Relaxed crystal structures

BaSrHfZrO6 (F-43m), relaxed in HSE06:
{"group": "F-43m", "cell": {"a": 8.314}, "sites": [["Ba", "4a", 0, 0, 0], ["Sr", "4b", 0.5, 0.5, 0.5], ["Hf", "4c", 0.25, 0.25, 0.25], ["Zr", "4d", 0.75, 0.75, 0.75], ["O", "24g", 0.0005, 0.25, 0.25]]}

SrSnO3 (Imma), relaxed in HSE06:
{"group": "Imma", "cell": {"a": 5.71, "b": 8.038, "c": 5.748}, "sites": [["Sr", "4e", 0, 0.25, 0.5076], ["Sn", "4a", 0, 0, 0], ["O", "4e", 0, 0.25, 0.0737], ["O", "8g", 0.25, -0.0407, 0.25]]}

Sr2AlSbO6 (Fm-3m), relaxed in HSE06:
{"group": "Fm-3m", "cell": {"a": 7.759}, "sites": [["Sr", "8c", 0.25, 0.25, 0.25], ["Al", "4a", 0, 0, 0], ["Sb", "4b", 0.5, 0.5, 0.5], ["O", "24e", 0.2468, 0, 0]]}

Sr2GaTaO6 (I4/m), relaxed in HSE06:
{"group": "I4/m", "cell": {"a": 5.559, "c": 7.922}, "sites": [["Sr", "4d", 0, 0.5, 0.25], ["Ga", "2a", 0, 0, 0], ["Ta", "2b", 0, 0, 0.5], ["O", "4e", 0, 0, 0.2507], ["O", "8h", 0.2786, 0.2223, 0]]}

BaSrHfSnO6 (F-43m), relaxed in HSE06:
{"group": "F-43m", "cell": {"a": 8.233}, "sites": [["Ba", "4a", 0, 0, 0], ["Sr", "4b", 0.5, 0.5, 0.5], ["Hf", "4c", 0.25, 0.25, 0.25], ["Sn", "4d", 0.75, 0.75, 0.75], ["O", "24g", -0.001, 0.25, 0.25]]}

BaSrHfGeO6 (F-43m), relaxed in HSE06:
{"group": "F-43m", "cell": {"a": 7.973}, "sites": [["Ba", "4a", 0, 0, 0], ["Sr", "4b", 0.5, 0.5, 0.5], ["Hf", "4c", 0.25, 0.25, 0.25], ["Ge", "4d", 0.75, 0.75, 0.75], ["O", "24g", -0.0101, 0.25, 0.25]]}

SrLaAlSnO6 (R3), relaxed in HSE06:
{"group": "R3", "cell": {"a": 5.555, "c": 13.463}, "sites": [["Al", "3a", 0, 0, 0], ["Sn", "3a", 0, 0, 0.5007], ["Sr", "3a", 0, 0, 0.2499], ["La", "3a", 0, 0, 0.752], ["O", "9b", 0.5535, 0.012, 0.2526], ["O", "9b", 0.4338, 0.9886, 0.7481]]}

SrAcAlSnO6 (R3), relaxed in HSE06:
{"group": "R3", "cell": {"a": 5.588, "c": 13.611}, "sites": [["Al", "3a", 0, 0, 0], ["Sn", "3a", 0, 0, 0.5002], ["Sr", "3a", 0, 0, 0.2498], ["Ac", "3a", 0, 0, 0.7505], ["O", "9b", 0.5413, 0.0107, 0.2525], ["O", "9b", 0.4577, 0.9893, 0.7476]]}

SrAcAlGeO6 (F-43m), relaxed in HSE06:
{"group": "F-43m", "cell": {"a": 7.655}, "sites": [["Ac", "4a", 0, 0, 0], ["Sr", "4b", 0.5, 0.5, 0.5], ["Al", "4c", 0.25, 0.25, 0.25], ["Ge", "4d", 0.75, 0.75, 0.75], ["O", "24g", -0.0014, 0.25, 0.25]]}

SrCdHfSnO6 (R3), relaxed in HSE06:
{"group": "R3", "cell": {"a": 5.644, "c": 14.154}, "sites": [["Sn", "3a", 0, 0, 0], ["Hf", "3a", 0, 0, 0.5003], ["Sr", "3a", 0, 0, 0.2554], ["Cd", "3a", 0, 0, 0.7697], ["O", "9b", 0.5736, 0.0097, 0.2439], ["O", "9b", 0.3985, 1.0003, 0.7457]]}

RaSrHfSnO6 (Pmmm), relaxed in HSE06:
{"group": "Pmmm", "cell": {"a": 5.833, "b": 5.853, "c": 4.148}, "sites": [["Sn", "1a", 0, 0, 0], ["Hf", "1f", 0.5, 0.5, 0], ["Ra", "1d", 0.5, 0, 0.5], ["Sr", "1g", 0, 0.5, 0.5], ["O", "1c", 0, 0, 0.5], ["O", "1h", 0.5, 0.5, 0.5], ["O", "4y", 0.2435, 0.2542, 0]]}
